Relaxed structures: Fm-3m Cu(100) on Fd-3m MgAl2O4(100)

5 cells of Cu(100) on 1 of MgAl2O4(100), with [031] along [011]; the film is strained by +1.0% and +1.0% in the plane and −1.4% along its normal. The learned potential PET-MAD placed the film on the substrate, for up to three pairs of terminations. DFT then relaxed up to 6 Å on each side of the interface, with the rest of the substrate held and the rest of the film rigid, and the same atoms of each slab alone.

The interface (Al18Cu35Mg9O36), relaxed in r2SCAN+rVV10:
98
Lattice="5.7005 0 0 0 5.7005 0 0 0 44.8" pbc="T T F"
O 1.285 3.203 7.063
O 4.088 4.568 7.612
Al 5.66 3.941 7.697
Mg 2.751 3.095 8.234
O 5.614 1.124 9.308
Al 4.183 5.614 9.346
O 2.785 1.272 9.414
O 0.094 4.374 9.438
Al 1.347 0.054 9.672
O 2.715 4.439 9.683
Mg 0.008 2.702 10.477
O 4.086 0.012 11.356
O 1.56 0.078 11.475
Al 2.87 1.448 11.5
Al 2.835 4.282 11.521
O 1.573 2.844 11.623
O 4.125 2.849 11.601
Mg 5.639 5.698 12.523
O 2.85 1.578 13.414
O 2.85 4.122 13.414
Al 1.425 2.85 13.522
Al 4.275 2.85 13.522
O 0 1.578 13.631
O 0 4.122 13.631
Mg 2.85 0 14.53
O 1.272 2.85 15.43
O 4.429 2.85 15.43
Al 0 1.425 15.538
Al 0 4.275 15.538
O 1.272 0 15.646
O 4.429 0 15.646
Mg 2.85 2.85 16.546
O 0 1.272 17.445
O 0 4.429 17.445
Al 1.425 0 17.553
Al 4.275 0 17.553
O 2.85 1.272 17.662
O 2.85 4.429 17.662
Mg 0 2.85 18.561
O 1.578 0 19.46
O 4.122 0 19.46
Al 2.85 1.425 19.569
Al 2.85 4.275 19.569
O 1.578 2.85 19.677
O 4.122 2.85 19.677
Mg 0.001 5.65 20.575
O 2.855 1.579 21.474
O 2.853 4.118 21.487
O 0.005 1.575 21.625
Al 1.432 2.858 21.596
Al 4.269 2.852 21.581
O 5.694 4.088 21.735
Mg 2.924 0.002 22.593
Al 0.001 1.346 23.433
O 1.265 2.762 23.516
O 4.417 2.778 23.561
O 4.518 0.015 23.652
Al 5.626 4.241 23.717
O 1.319 5.674 23.708
Mg 2.834 2.666 24.752
O 0.242 4.327 25.544
Al 1.723 5.312 25.46
O 2.31 1.201 25.878
Cu 3.558 0.56 27.343
Cu 1.178 1.711 27.408
Cu 4.669 2.817 27.412
Cu 2.499 3.952 27.375
Cu 0.01 5.05 27.38
Cu 5.225 1.094 29.091
Cu 2.957 2.242 29.134
Cu 0.69 3.381 29.13
Cu 1.797 5.656 29.103
Cu 4.091 4.55 29.15
Cu 3.517 0.537 30.875
Cu 1.239 1.67 30.869
Cu 4.665 2.814 30.876
Cu 2.383 3.955 30.873
Cu 0.108 5.1 30.874
Cu 5.233 1.105 32.622
Cu 2.953 2.245 32.622
Cu 0.672 3.385 32.622
Cu 4.093 4.525 32.622
Cu 1.812 5.665 32.622
Cu 3.523 0.534 34.349
Cu 1.242 1.674 34.349
Cu 4.663 2.814 34.349
Cu 2.382 3.954 34.349
Cu 0.102 5.094 34.349
Cu 5.231 1.106 36.104
Cu 2.951 2.246 36.104
Cu 0.67 3.386 36.104
Cu 4.091 4.526 36.104
Cu 1.811 5.666 36.104
Cu 3.52 0.535 37.796
Cu 1.24 1.675 37.796
Cu 4.66 2.816 37.796
Cu 2.38 3.956 37.796
Cu 0.099 5.096 37.796

The strained slab of Fm-3m Cu(100) alone (Cu35), relaxed in r2SCAN+rVV10:
35
Lattice="5.7005 0 0 0 5.7005 0 0 0 24" pbc="T T F"
Cu 3.526 0.531 6.794
Cu 1.245 1.671 6.794
Cu 4.665 2.811 6.794
Cu 2.386 3.951 6.794
Cu 0.105 5.09 6.794
Cu 5.236 1.101 8.495
Cu 2.955 2.241 8.495
Cu 0.676 3.381 8.495
Cu 4.096 4.521 8.495
Cu 1.815 5.661 8.494
Cu 4.666 2.811 10.25
Cu 3.526 0.531 10.25
Cu 1.246 1.671 10.25
Cu 2.386 3.951 10.25
Cu 0.106 5.092 10.25
Cu 5.236 1.101 12.001
Cu 2.956 2.241 12.001
Cu 0.676 3.381 12.001
Cu 4.096 4.522 12.001
Cu 1.816 5.662 12.001
Cu 3.526 0.53 13.727
Cu 1.246 1.67 13.727
Cu 4.666 2.81 13.727
Cu 2.386 3.951 13.727
Cu 0.106 5.091 13.727
Cu 5.234 1.102 15.482
Cu 2.954 2.242 15.482
Cu 0.674 3.382 15.482
Cu 4.094 4.522 15.482
Cu 1.814 5.662 15.482
Cu 3.523 0.532 17.175
Cu 1.243 1.672 17.175
Cu 4.663 2.812 17.175
Cu 2.383 3.952 17.175
Cu 0.103 5.092 17.175
